Relaxed surfaces of KLiBi2O6 (P-31m)

Miller indices refer to the conventional cell with roughly a = 5.5 Å, c = 6.0 Å. A slab's termination, or an adsorbate's site, needn't be the most stable one. Unless it was free, the lattice is the bulk crystal's, which may come from another functional.

A (0001) slab (12 Bi, 6 K, 6 Li and 36 O atoms), relaxed in r2SCAN+rVV10:
60
Lattice="5.4778 0 0 0 9.4877 0 0 0 33.8788" pbc="T T F"
K 5.464 0 7.891
O 3.527 0 9.578
O 0.943 1.664 9.592
O 3.707 3.07 9.586
O 0.81 4.744 9.591
Li 2.74 4.744 9.56
O 3.707 6.418 9.586
O 0.943 7.824 9.592
Bi 2.725 1.59 10.734
Bi 2.725 7.898 10.734
Bi 0 3.172 10.753
Bi 0 6.316 10.753
Li 5.475 0 10.904
O 1.855 0 11.802
O 4.529 1.599 11.806
O 4.529 7.889 11.806
O 1.739 2.998 11.897
O 4.729 4.744 11.901
O 1.739 6.49 11.897
K 2.708 4.744 13.735
K 0.019 0 13.884
O 3.597 0 15.848
O 0.942 1.623 15.846
O 3.677 3.11 15.831
O 0.859 4.744 15.828
O 3.677 6.378 15.831
O 0.942 7.865 15.846
Bi 2.74 1.581 16.949
Bi 5.476 3.163 16.93
Li 2.737 4.744 16.879
Bi 5.476 6.325 16.93
Bi 2.74 7.906 16.949
Li 0.002 0 16.999
O 4.54 1.634 18.048
O 1.797 3.121 18.033
O 4.62 4.744 18.03
O 1.797 6.367 18.033
O 4.54 7.854 18.048
O 1.879 0 18.051
K 2.72 4.744 19.995
K 0.031 0 20.144
O 3.488 0 21.978
O 0.999 1.746 21.981
O 0.999 7.742 21.981
O 3.688 3.145 22.072
O 0.884 4.744 22.077
O 3.688 6.343 22.072
Li 2.741 4.744 22.975
Bi 2.739 1.572 23.126
Bi 0.014 3.154 23.145
Bi 0.014 6.334 23.145
Bi 2.739 7.915 23.126
O 1.929 0 24.287
Li 5.476 0 24.319
O 4.509 1.674 24.293
O 1.795 3.08 24.287
O 4.689 4.744 24.301
O 1.795 6.408 24.287
O 4.509 7.813 24.293
K 2.753 4.744 25.988

A (0001) slab (16 Bi, 8 K, 8 Li and 48 O atoms), relaxed in r2SCAN+rVV10 with the first 26 atoms held:
80
Lattice="5.4778 0 0 0 9.4877 0 0 0 39.9851" pbc="T T F"
Li 0 0 16.939
Bi 2.739 1.581 16.939
Bi 0 3.163 16.939
Li 2.739 4.744 16.939
Bi 0 6.325 16.939
Bi 2.739 7.906 16.939
O 1.897 0 18.02
O 4.529 1.643 18.02
O 1.79 3.101 18.02
O 4.636 4.744 18.02
O 1.79 6.387 18.02
O 4.529 7.844 18.02
K 0 0 19.993
K 2.739 4.744 19.993
O 3.58 0 21.965
O 0.949 1.643 21.965
O 3.688 3.101 21.965
O 0.841 4.744 21.965
O 3.688 6.387 21.965
O 0.949 7.844 21.965
Li 0 0 23.046
Bi 2.739 1.581 23.046
Bi 0 3.163 23.046
Li 2.739 4.744 23.046
Bi 0 6.325 23.046
Bi 2.739 7.906 23.046
K 5.465 0 7.888
O 3.527 0 9.575
O 0.944 1.665 9.59
O 3.707 3.07 9.584
O 0.81 4.744 9.591
Li 2.74 4.744 9.56
O 3.707 6.418 9.584
O 0.944 7.823 9.59
Bi 2.725 1.59 10.731
Bi 2.725 7.898 10.731
Bi 0 3.171 10.752
Bi 0 6.316 10.752
Li 5.476 0 10.898
O 1.855 0 11.799
O 4.53 1.597 11.804
O 4.53 7.891 11.804
O 1.739 2.996 11.896
O 4.729 4.744 11.9
O 1.739 6.492 11.896
K 2.708 4.744 13.748
K 0.021 0 13.869
O 3.603 0 15.839
O 0.937 1.62 15.843
O 3.676 3.117 15.837
O 0.865 4.744 15.841
O 3.676 6.37 15.837
O 0.937 7.868 15.843
O 1.874 0 24.144
O 4.54 1.626 24.148
O 1.802 3.124 24.142
O 4.613 4.744 24.146
O 1.802 6.364 24.142
O 4.54 7.861 24.148
K 2.718 4.744 26.116
K 0.031 0 26.237
O 3.488 0 28.086
O 0.999 1.748 28.089
O 0.999 7.74 28.089
O 3.687 3.147 28.181
O 0.884 4.744 28.186
O 3.687 6.341 28.181
Li 2.741 4.744 29.087
Bi 2.739 1.573 29.233
Bi 2.739 7.915 29.233
Bi 0.014 3.154 29.254
Bi 0.014 6.334 29.254
O 1.929 0 30.394
Li 5.477 0 30.426
O 4.509 1.674 30.401
O 1.795 3.079 30.395
O 4.689 4.744 30.41
O 1.795 6.409 30.395
O 4.509 7.814 30.401
K 2.752 4.744 32.097
